Relaxed structures from a DFT study of Y on Mo's site at the 1/2⟨111⟩ screw dislocation in Mo (Im-3m)

They can include metastable forms and reference structures, such as a clean host or a free molecule. Learned potentials proposed many of the starting structures, and made any amorphous part.

The defect in the dipole's cell (Mo692Y), relaxed in PBEsol with the first 510 atoms held:
693
Lattice="26.8772 -24.396 1.3538 26.8772 24.396 -1.3538 0 0 8.1315" pbc="T T T"
Mo 27.551 21.079 -1.038
Mo 14.741 12.197 -0.55
Mo 18.612 9.994 -0.378
Mo 18.611 14.401 -0.379
Mo 18.619 5.584 -0.28
Mo 22.465 7.778 -0.258
Mo 26.304 9.98 -0.275
Mo 22.466 12.197 -0.3
Mo 26.304 14.414 -0.275
Mo 22.464 16.616 -0.258
Mo 30.125 16.645 -0.294
Mo 30.104 3.303 -0.164
Mo 26.291 5.543 -0.197
Mo 26.291 18.851 -0.195
Mo 30.104 21.093 -0.162
Mo 18.591 1.157 -0.052
Mo 9.552 3.385 -0.087
Mo 22.445 3.35 -0.132
Mo 26.25 1.105 -0.048
Mo 26.25 23.29 -0.046
Mo 9.573 7.785 0.066
Mo 33.864 -3.379 0.217
Mo 18.54 -3.298 0.217
Mo 37.721 -1.165 0.218
Mo 14.756 -1.093 0.219
Mo 46.767 -3.369 0.291
Mo 13.46 5.582 0.335
Mo 13.452 9.99 0.295
Mo 42.921 -1.168 0.367
Mo 4.481 -1.073 0.375
Mo 50.574 -1.123 0.409
Mo 46.715 1.072 0.525
Mo 8.275 1.167 0.533
Mo 17.328 7.789 0.514
Mo 17.321 12.197 0.467
Mo 37.745 -9.991 0.606
Mo 37.737 -5.582 0.565
Mo 4.43 3.369 0.609
Mo 21.183 9.991 0.593
Mo 25.027 12.197 0.622
Mo 21.183 14.403 0.593
Mo 28.854 14.42 0.602
Mo 13.476 1.164 0.683
Mo 17.332 3.379 0.684
Mo 28.844 5.531 0.683
Mo 21.181 5.573 0.682
Mo 25.023 7.767 0.661
Mo 25.022 16.627 0.661
Mo 21.18 18.821 0.681
Mo 28.843 18.864 0.685
Mo 41.624 -7.786 0.834
Mo 10.882 -3.336 0.824
Mo 28.804 1.088 0.845
Mo 24.998 3.333 0.777
Mo 8.274 5.585 0.841
Mo 24.997 21.062 0.779
Mo 24.946 -1.106 0.948
Mo 21.143 1.14 0.86
Mo 28.752 -3.35 1.032
Mo 41.644 -3.385 0.987
Mo 32.605 -1.158 0.952
Mo 17.288 -1.068 1.019
Mo 24.905 -18.852 1.096
Mo 45.495 -5.585 1.072
Mo 24.905 -5.544 1.097
Mo 21.092 -3.304 1.065
Mo 12.16 3.405 1.129
Mo 12.16 7.783 1.13
Mo 32.578 -18.811 1.182
Mo 28.732 -16.617 1.158
Mo 24.893 -14.415 1.175
Mo 28.731 -12.198 1.2
Mo 24.893 -9.98 1.175
Mo 21.071 -7.75 1.196
Mo 28.732 -7.779 1.159
Mo 32.578 -5.584 1.18
Mo 49.321 -3.351 1.222
Mo 7.031 -1.067 1.238
Mo 32.585 -14.402 1.279
Mo 32.585 -9.994 1.279
Mo 36.428 -3.385 1.264
Mo 45.468 -1.158 1.301
Mo 16.033 9.992 1.327
Mo 16.033 14.403 1.326
Mo 36.455 -12.198 1.45
Mo 36.449 -7.785 1.418
Mo 13.438 -3.337 1.432
Mo 3.176 1.141 1.397
Mo 49.269 1.088 1.41
Mo 16.046 5.584 1.418
Mo 19.9 7.787 1.502
Mo 23.747 9.985 1.53
Mo 19.897 12.197 1.456
Mo 27.58 12.197 1.513
Mo 23.747 14.409 1.53
Mo 19.899 16.607 1.502
Mo 31.394 18.871 1.538
Mo 40.328 -9.991 1.648
Mo 10.846 1.166 1.581
Mo 6.988 3.379 1.576
Mo 19.891 3.368 1.649
Mo 23.737 5.558 1.61
Mo 27.576 7.757 1.552
Mo 27.576 16.637 1.553
Mo 23.736 18.836 1.611
Mo 40.336 -5.583 1.687
Mo 31.358 1.073 1.729
Mo 16.045 1.166 1.726
Mo 27.551 3.316 1.671
Mo 27.551 21.079 1.672
Mo 27.5 -23.273 1.845
Mo 27.5 -1.123 1.845
Mo 23.697 1.122 1.766
Mo 23.645 -21.079 1.938
Mo 44.204 -7.79 1.866
Mo 23.645 -3.317 1.94
Mo 35.151 -1.167 1.885
Mo 19.838 -1.074 1.882
Mo 10.861 5.582 1.923
Mo 27.46 -18.837 2
Mo 27.46 -5.559 2.001
Mo 31.305 -3.369 1.962
Mo 44.208 -3.379 2.035
Mo 5.78 -3.297 2.04
Mo 40.35 -1.167 2.029
Mo 9.564 -1.092 2.039
Mo 23.621 -16.638 2.058
Mo 31.297 -16.608 2.109
Mo 27.449 -14.409 2.081
Mo 23.616 -12.198 2.098
Mo 27.449 -9.986 2.081
Mo 23.62 -7.758 2.059
Mo 31.297 -7.788 2.109
Mo 19.802 -5.525 2.075
Mo 15.989 -3.308 2.129
Mo 31.3 -12.198 2.155
Mo 35.15 -5.585 2.193
Mo 1.927 -1.089 2.201
Mo 48.02 -1.142 2.214
Mo 14.747 7.785 2.193
Mo 14.741 12.197 2.161
Mo 35.164 -14.403 2.285
Mo 35.163 -9.993 2.284
Mo 51.823 1.105 2.303
Mo 5.729 1.157 2.31
Mo 14.768 3.384 2.347
Mo 18.612 9.994 2.332
Mo 18.611 14.401 2.332
Mo 47.969 3.303 2.419
Mo 18.619 5.584 2.431
Mo 26.304 9.98 2.436
Mo 22.466 12.197 2.411
Mo 26.304 14.414 2.436
Mo 30.125 16.645 2.417
Mo 39.037 -12.198 2.483
Mo 39.036 -7.784 2.481
Mo 39.037 -3.406 2.482
Mo 12.159 -1.109 2.486
Mo 30.104 3.303 2.546
Mo 26.291 5.543 2.514
Mo 22.465 7.778 2.452
Mo 22.464 16.616 2.452
Mo 26.291 18.851 2.515
Mo 30.104 21.093 2.549
Mo 9.552 3.385 2.624
Mo 22.445 3.35 2.579
Mo 26.25 1.105 2.663
Mo 18.591 1.157 2.659
Mo 26.25 23.29 2.665
Mo 26.199 -21.062 2.832
Mo 42.922 -5.586 2.769
Mo 8.331 -3.307 2.838
Mo 26.198 -3.333 2.834
Mo 22.392 -1.089 2.766
Mo 30.053 -1.141 2.751
Mo 9.573 7.785 2.777
Mo 22.353 -18.865 2.926
Mo 30.016 -18.822 2.929
Mo 26.174 -16.628 2.949
Mo 26.174 -7.768 2.95
Mo 30.016 -5.574 2.929
Mo 22.352 -5.531 2.928
Mo 33.864 -3.379 2.928
Mo 18.54 -3.298 2.928
Mo 37.721 -1.165 2.929
Mo 14.756 -1.093 2.93
Mo 30.013 -14.404 3.018
Mo 26.17 -12.198 2.989
Mo 22.342 -9.975 3.01
Mo 30.013 -9.992 3.018
Mo 46.767 -3.369 3.001
Mo 13.46 5.582 3.046
Mo 13.452 9.99 3.005
Mo 33.869 -16.606 3.099
Mo 33.875 -12.198 3.144
Mo 33.869 -7.79 3.097
Mo 42.921 -1.168 3.078
Mo 4.481 -1.073 3.086
Mo 50.574 -1.123 3.12
Mo 46.715 1.072 3.236
Mo 8.275 1.167 3.243
Mo 17.328 7.789 3.224
Mo 17.321 12.197 3.178
Mo 37.745 -14.406 3.317
Mo 37.745 -9.991 3.316
Mo 37.737 -5.582 3.276
Mo 4.43 3.369 3.32
Mo 21.183 9.991 3.303
Mo 25.027 12.197 3.332
Mo 21.183 14.403 3.303
Mo 28.854 14.42 3.313
Mo 13.476 1.164 3.394
Mo 17.332 3.379 3.394
Mo 28.844 5.531 3.393
Mo 21.181 5.573 3.393
Mo 25.023 7.767 3.371
Mo 25.022 16.627 3.372
Mo 21.18 18.821 3.392
Mo 28.844 18.864 3.396
Mo 41.624 -7.786 3.545
Mo 10.882 -3.336 3.535
Mo 24.998 3.333 3.488
Mo 24.997 21.062 3.489
Mo 21.143 1.14 3.571
Mo 28.804 1.088 3.556
Mo 8.274 5.585 3.552
Mo 28.753 -21.045 3.743
Mo 28.752 -3.35 3.743
Mo 41.644 -3.385 3.697
Mo 32.605 -1.158 3.663
Mo 17.288 -1.068 3.73
Mo 24.946 -1.106 3.658
Mo 24.905 -18.852 3.806
Mo 45.495 -5.585 3.782
Mo 24.905 -5.544 3.808
Mo 21.092 -3.304 3.775
Mo 12.16 3.405 3.839
Mo 12.16 7.783 3.84
Mo 32.578 -18.811 3.893
Mo 28.732 -16.617 3.869
Mo 24.893 -14.415 3.885
Mo 28.731 -12.198 3.911
Mo 24.893 -9.98 3.886
Mo 21.071 -7.75 3.906
Mo 28.732 -7.779 3.869
Mo 32.578 -5.584 3.891
Mo 49.321 -3.351 3.932
Mo 7.031 -1.067 3.949
Mo 32.585 -14.402 3.989
Mo 32.585 -9.994 3.989
Mo 36.429 -3.385 3.975
Mo 45.468 -1.158 4.011
Mo 16.033 9.992 4.037
Mo 16.033 14.403 4.036
Mo 36.449 -7.785 4.129
Mo 13.438 -3.337 4.143
Mo 3.176 1.141 4.108
Mo 49.269 1.088 4.12
Mo 16.046 5.584 4.129
Mo 36.455 -12.198 4.161
Mo 19.9 7.787 4.213
Mo 23.747 9.985 4.24
Mo 19.897 12.197 4.166
Mo 27.58 12.197 4.223
Mo 23.747 14.409 4.24
Mo 19.899 16.607 4.212
Mo 31.394 18.871 4.248
Mo 10.846 1.166 4.292
Mo 6.988 3.379 4.286
Mo 23.737 5.558 4.321
Mo 27.576 7.757 4.262
Mo 27.576 16.637 4.264
Mo 23.736 18.836 4.321
Mo 40.328 -9.991 4.359
Mo 40.336 -5.583 4.398
Mo 31.358 1.073 4.439
Mo 16.045 1.166 4.437
Mo 27.551 3.316 4.381
Mo 19.891 3.368 4.359
Mo 27.551 21.079 4.383
Mo 23.697 1.122 4.476
Mo 27.5 -23.273 4.556
Mo 23.645 -21.079 4.649
Mo 44.204 -7.79 4.576
Mo 35.151 -1.167 4.596
Mo 19.838 -1.074 4.593
Mo 27.5 -1.123 4.556
Mo 10.861 5.582 4.634
Mo 27.46 -18.837 4.71
Mo 27.46 -5.559 4.711
Mo 31.305 -3.369 4.673
Mo 44.209 -3.379 4.746
Mo 23.645 -3.317 4.651
Mo 40.351 -1.167 4.739
Mo 9.564 -1.092 4.749
Mo 23.621 -16.638 4.768
Mo 31.297 -16.608 4.82
Mo 27.449 -14.409 4.792
Mo 23.616 -12.198 4.809
Mo 27.449 -9.986 4.792
Mo 23.62 -7.758 4.77
Mo 31.297 -7.788 4.819
Mo 19.802 -5.525 4.785
Mo 5.78 -3.298 4.751
Mo 15.989 -3.308 4.839
Mo 31.3 -12.198 4.865
Mo 35.15 -5.585 4.903
Mo 1.927 -1.089 4.911
Mo 48.02 -1.142 4.924
Mo 14.747 7.785 4.903
Mo 14.741 12.197 4.871
Mo 35.164 -14.403 4.996
Mo 35.163 -9.993 4.995
Mo 51.823 1.105 5.013
Mo 5.729 1.157 5.021
Mo 18.612 9.994 5.043
Mo 18.611 14.401 5.042
Mo 47.969 3.303 5.129
Mo 14.768 3.384 5.058
Mo 18.619 5.584 5.141
Mo 26.304 9.98 5.146
Mo 22.466 12.197 5.121
Mo 26.304 14.414 5.146
Mo 30.125 16.645 5.127
Mo 39.037 -12.198 5.193
Mo 39.036 -7.784 5.192
Mo 39.037 -3.406 5.193
Mo 12.159 -1.109 5.196
Mo 26.291 5.543 5.224
Mo 22.465 7.778 5.163
Mo 22.464 16.616 5.163
Mo 26.291 18.851 5.226
Mo 30.104 3.303 5.257
Mo 9.552 3.385 5.334
Mo 22.445 3.35 5.289
Mo 30.104 21.093 5.259
Mo 26.25 1.105 5.373
Mo 18.591 1.157 5.369
Mo 26.25 23.29 5.375
Mo 26.199 -21.062 5.543
Mo 42.922 -5.586 5.48
Mo 8.331 -3.307 5.549
Mo 26.198 -3.333 5.544
Mo 22.392 -1.089 5.476
Mo 30.053 -1.141 5.462
Mo 9.573 7.785 5.487
Mo 22.353 -18.865 5.636
Mo 30.016 -18.822 5.64
Mo 30.016 -5.574 5.639
Mo 22.352 -5.531 5.639
Mo 33.864 -3.379 5.638
Mo 18.54 -3.298 5.638
Mo 37.721 -1.164 5.639
Mo 14.756 -1.093 5.64
Mo 26.174 -16.628 5.66
Mo 30.013 -14.404 5.729
Mo 26.17 -12.198 5.7
Mo 22.342 -9.975 5.72
Mo 30.013 -9.992 5.729
Mo 26.174 -7.768 5.661
Mo 46.767 -3.369 5.712
Mo 13.452 9.99 5.716
Mo 33.869 -16.606 5.809
Mo 33.869 -7.79 5.808
Mo 42.921 -1.168 5.788
Mo 4.481 -1.073 5.796
Mo 50.574 -1.123 5.83
Mo 13.46 5.582 5.756
Mo 33.875 -12.198 5.854
Mo 46.715 1.072 5.946
Mo 17.328 7.789 5.935
Mo 17.321 12.197 5.888
Mo 37.745 -14.406 6.027
Mo 37.745 -9.991 6.027
Mo 37.737 -5.582 5.986
Mo 8.275 1.167 5.954
Mo 4.43 3.369 6.03
Mo 21.183 9.991 6.014
Mo 25.027 12.197 6.043
Mo 21.183 14.403 6.014
Mo 28.854 14.42 6.024
Mo 13.476 1.164 6.105
Mo 17.332 3.379 6.105
Mo 28.844 5.531 6.104
Mo 21.181 5.573 6.103
Mo 25.023 7.767 6.082
Mo 25.022 16.627 6.083
Mo 21.18 18.821 6.103
Mo 28.844 18.864 6.107
Mo 10.882 -3.336 6.245
Mo 24.998 3.333 6.198
Mo 24.997 21.062 6.2
Mo 41.624 -7.786 6.255
Mo 21.143 1.14 6.281
Mo 28.804 1.088 6.266
Mo 8.274 5.585 6.262
Mo 41.644 -3.385 6.408
Mo 32.605 -1.158 6.374
Mo 17.288 -1.068 6.44
Mo 24.946 -1.106 6.369
Mo 28.753 -21.045 6.454
Mo 24.905 -18.852 6.517
Mo 45.495 -5.585 6.493
Mo 24.905 -5.544 6.518
Mo 28.752 -3.35 6.453
Mo 21.092 -3.304 6.486
Mo 32.578 -18.811 6.603
Mo 28.732 -16.617 6.579
Mo 24.893 -14.415 6.596
Mo 28.731 -12.198 6.621
Mo 24.893 -9.98 6.596
Mo 21.071 -7.75 6.617
Mo 28.732 -7.779 6.58
Mo 32.578 -5.584 6.601
Mo 49.321 -3.351 6.643
Mo 12.16 3.405 6.55
Mo 12.16 7.783 6.551
Mo 32.585 -14.402 6.7
Mo 32.585 -9.994 6.7
Mo 36.428 -3.385 6.685
Mo 45.468 -1.158 6.722
Mo 7.031 -1.067 6.659
Mo 16.033 9.992 6.748
Mo 16.033 14.403 6.747
Mo 36.449 -7.785 6.839
Mo 3.176 1.141 6.819
Mo 49.269 1.088 6.83
Mo 16.046 5.584 6.839
Mo 36.455 -12.198 6.871
Mo 13.438 -3.337 6.854
Mo 19.9 7.787 6.924
Mo 19.897 12.197 6.877
Mo 27.58 12.197 6.934
Mo 19.899 16.607 6.923
Mo 10.846 1.166 7.003
Mo 6.988 3.379 6.997
Mo 23.737 5.558 7.032
Mo 27.576 7.757 6.973
Mo 23.747 9.985 6.951
Mo 23.747 14.409 6.951
Mo 27.576 16.637 6.974
Mo 23.736 18.836 7.032
Mo 31.394 18.871 6.959
Mo 40.328 -9.991 7.069
Mo 40.336 -5.583 7.108
Mo 31.358 1.073 7.149
Mo 16.045 1.166 7.148
Mo 27.551 3.316 7.092
Mo 19.891 3.368 7.07
Mo 23.697 1.122 7.187
Mo 27.5 -23.273 7.266
Mo 44.204 -7.79 7.287
Mo 35.152 -1.167 7.306
Mo 19.838 -1.074 7.304
Mo 27.5 -1.123 7.266
Mo 10.861 5.582 7.345
Mo 23.645 -21.079 7.359
Mo 27.46 -18.837 7.421
Mo 27.46 -5.559 7.421
Mo 31.305 -3.369 7.383
Mo 23.645 -3.317 7.361
Mo 40.351 -1.167 7.449
Mo 23.621 -16.638 7.479
Mo 31.297 -16.608 7.53
Mo 27.449 -14.409 7.502
Mo 23.616 -12.198 7.519
Mo 27.449 -9.986 7.502
Mo 23.62 -7.758 7.48
Mo 31.297 -7.788 7.529
Mo 19.802 -5.525 7.496
Mo 44.209 -3.379 7.457
Mo 5.78 -3.297 7.462
Mo 15.989 -3.308 7.55
Mo 9.564 -1.092 7.46
Mo 31.3 -12.198 7.575
Mo 35.15 -5.585 7.614
Mo 1.927 -1.089 7.622
Mo 48.02 -1.142 7.634
Mo 14.747 7.785 7.614
Mo 35.164 -14.403 7.705
Mo 35.163 -9.993 7.705
Mo 51.823 1.105 7.724
Mo 5.729 1.157 7.732
Mo 47.969 3.303 7.84
Mo 14.768 3.384 7.769
Mo 39.037 -12.198 7.903
Mo 39.036 -7.784 7.902
Mo 39.037 -3.406 7.904
Mo 12.159 -1.109 7.907
Mo 42.922 -5.586 8.191
Mo 22.392 -1.089 8.187
Mo 30.053 -1.141 8.172
Mo 26.199 -21.062 8.253
Mo 22.353 -18.865 8.346
Mo 30.016 -5.574 8.349
Mo 22.352 -5.531 8.349
Mo 8.33 -3.307 8.26
Mo 26.198 -3.333 8.254
Mo 30.016 -18.822 8.35
Mo 26.174 -16.628 8.37
Mo 30.013 -14.404 8.439
Mo 26.17 -12.198 8.41
Mo 22.342 -9.975 8.43
Mo 30.013 -9.992 8.439
Mo 26.174 -7.768 8.371
Mo 33.869 -16.606 8.519
Mo 33.869 -7.79 8.518
Mo 33.875 -12.198 8.564
Mo 37.745 -14.406 8.737
Mo 28.753 -21.045 9.164
Mo 37.722 12.257 -0.584
Mo 33.924 9.976 -0.431
Mo 33.94 14.423 -0.443
Mo 30.122 7.749 -0.294
Mo 30.124 12.198 -0.335
Mo 44.136 5.521 -0.096
Mo 40.317 3.324 0.077
Mo 40.321 7.737 0.168
Mo 36.49 14.416 0.343
Mo 36.491 5.542 0.403
Mo 36.456 9.98 0.378
Mo 14.708 -5.541 0.491
Mo 32.663 7.747 0.541
Mo 32.663 12.199 0.499
Mo 32.669 16.649 0.539
Mo 14.716 -9.965 0.558
Mo 28.851 9.975 0.603
Mo 10.886 -7.764 0.748
Mo 36.439 1.087 0.683
Mo 32.654 3.295 0.683
Mo 46.683 5.523 0.718
Mo 42.871 3.299 0.773
Mo 42.867 7.742 0.922
Mo 7.064 -5.524 0.996
Mo 39.037 1.104 1.126
Mo 39.041 5.531 1.135
Mo 21.076 -16.647 1.192
Mo 21.073 -12.197 1.235
Mo 39.023 9.986 1.206
Mo 17.257 -14.42 1.334
Mo 17.258 -9.972 1.345
Mo 17.255 -5.526 1.259
Mo 35.197 7.752 1.348
Mo 35.196 12.202 1.315
Mo 35.212 16.647 1.336
Mo 13.445 -12.167 1.536
Mo 13.435 -7.761 1.507
Mo 35.203 3.298 1.483
Mo 31.392 5.523 1.538
Mo 31.392 9.973 1.451
Mo 31.398 14.424 1.451
Mo 41.635 1.085 1.569
Mo 45.421 3.293 1.569
Mo 9.612 -5.54 1.762
Mo 41.589 5.529 1.852
Mo 41.604 9.98 1.897
Mo 37.751 7.749 2.113
Mo 37.75 12.218 2.098
Mo 19.81 -14.422 2.161
Mo 19.799 -9.972 2.162
Mo 37.756 3.327 2.174
Mo 15.992 -12.185 2.31
Mo 15.984 -7.752 2.276
Mo 33.941 5.521 2.349
Mo 33.932 9.976 2.277
Mo 33.941 14.425 2.265
Mo 44.167 1.064 2.373
Mo 30.12 7.748 2.416
Mo 30.123 12.2 2.374
Mo 12.165 -9.964 2.489
Mo 12.16 -5.552 2.483
Mo 33.906 1.064 2.592
Mo 44.133 5.521 2.617
Mo 40.319 3.327 2.791
Mo 40.323 7.749 2.854
Mo 22.344 -14.42 3.006
Mo 18.533 -16.646 3.066
Mo 18.532 -12.199 3.11
Mo 18.529 -7.747 3.072
Mo 36.484 5.529 3.115
Mo 36.47 9.981 3.07
Mo 36.483 14.428 3.055
Mo 14.708 -5.539 3.202
Mo 32.664 12.197 3.212
Mo 14.713 -9.969 3.267
Mo 32.664 7.75 3.254
Mo 28.853 9.975 3.314
Mo 32.667 16.649 3.251
Mo 36.439 1.085 3.395
Mo 32.653 3.293 3.395
Mo 46.683 5.523 3.427
Mo 10.883 -7.763 3.455
Mo 42.871 3.298 3.482
Mo 42.877 7.752 3.619
Mo 7.065 -5.525 3.706
Mo 39.038 1.104 3.834
Mo 39.031 5.531 3.832
Mo 39.051 9.986 3.761
Mo 21.077 -16.648 3.904
Mo 21.074 -12.196 3.947
Mo 17.265 -14.421 4.043
Mo 17.255 -5.526 3.97
Mo 35.206 7.743 4.045
Mo 35.205 12.212 4.012
Mo 35.213 16.645 4.046
Mo 17.255 -9.971 4.057
Mo 13.446 -12.178 4.224
Mo 13.437 -7.763 4.221
Mo 35.203 3.299 4.192
Mo 31.392 5.523 4.247
Mo 31.387 9.973 4.16
Mo 31.398 14.423 4.16
Mo 41.635 1.086 4.282
Mo 45.42 3.294 4.281
Mo 9.612 -5.538 4.474
Mo 41.582 5.542 4.564
Mo 41.617 9.98 4.589
Mo 37.752 7.737 4.798
Mo 37.751 12.229 4.785
Mo 19.805 -14.423 4.87
Mo 19.799 -9.972 4.872
Mo 37.757 3.324 4.887
Mo 16 -12.194 5.007
Mo 15.985 -7.749 4.986
Mo 33.94 9.976 4.986
Mo 33.938 14.425 4.978
Mo 44.168 1.063 5.083
Mo 33.938 5.521 5.062
Mo 30.121 7.748 5.128
Mo 30.123 12.199 5.086
Mo 12.154 -9.964 5.186
Mo 12.161 -5.552 5.192
Mo 33.907 1.065 5.303
Mo 44.135 5.523 5.324
Mo 40.316 3.328 5.498
Mo 40.351 7.71 5.534
Mo 22.345 -14.42 5.717
Mo 18.534 -16.649 5.779
Mo 18.533 -12.196 5.822
Mo 18.527 -7.748 5.784
Mo 36.482 5.525 5.824
Mo 36.408 9.98 5.762
Mo 36.48 14.432 5.764
Mo 14.708 -5.541 5.914
Mo 32.666 12.199 5.92
Mo 14.706 -9.98 5.978
Mo 32.666 7.747 5.962
Mo 28.849 9.975 6.024
Mo 32.669 16.648 5.961
Mo 36.438 1.088 6.105
Mo 32.654 3.294 6.106
Mo 46.684 5.522 6.138
Mo 10.884 -7.76 6.169
Mo 42.868 3.304 6.192
Mo 42.872 7.749 6.337
Mo 7.065 -5.526 6.418
Mo 39.038 1.101 6.545
Mo 39.037 5.537 6.549
Y 39.037 9.983 6.549
Mo 21.075 -16.646 6.614
Mo 21.072 -12.197 6.657
Mo 17.256 -5.524 6.681
Mo 35.2 12.206 6.729
Mo 17.273 -14.42 6.752
Mo 17.257 -9.974 6.766
Mo 35.201 7.749 6.762
Mo 35.216 16.641 6.758
Mo 13.474 -12.139 6.905
Mo 13.433 -7.765 6.928
Mo 35.206 3.304 6.905
Mo 31.395 9.973 6.87
Mo 31.397 14.424 6.871
Mo 41.636 1.087 6.99
Mo 45.419 3.294 6.99
Mo 31.39 5.522 6.959
Mo 9.612 -5.54 7.185
Mo 41.592 5.525 7.274
Mo 41.666 9.98 7.337
Mo 19.802 -14.423 7.582
Mo 19.8 -9.971 7.582
Mo 37.759 3.329 7.598
Mo 37.723 7.71 7.565
Mo 15.996 -12.19 7.724
Mo 15.981 -7.756 7.696
Mo 44.167 1.065 7.792
Mo 33.939 5.523 7.773
Mo 12.159 -9.97 7.903
Mo 12.16 -5.55 7.904
Mo 33.906 1.063 8.013
Mo 22.348 -14.42 8.428
Mo 18.531 -16.649 8.49
Mo 18.53 -12.196 8.533
Mo 18.527 -7.748 8.494
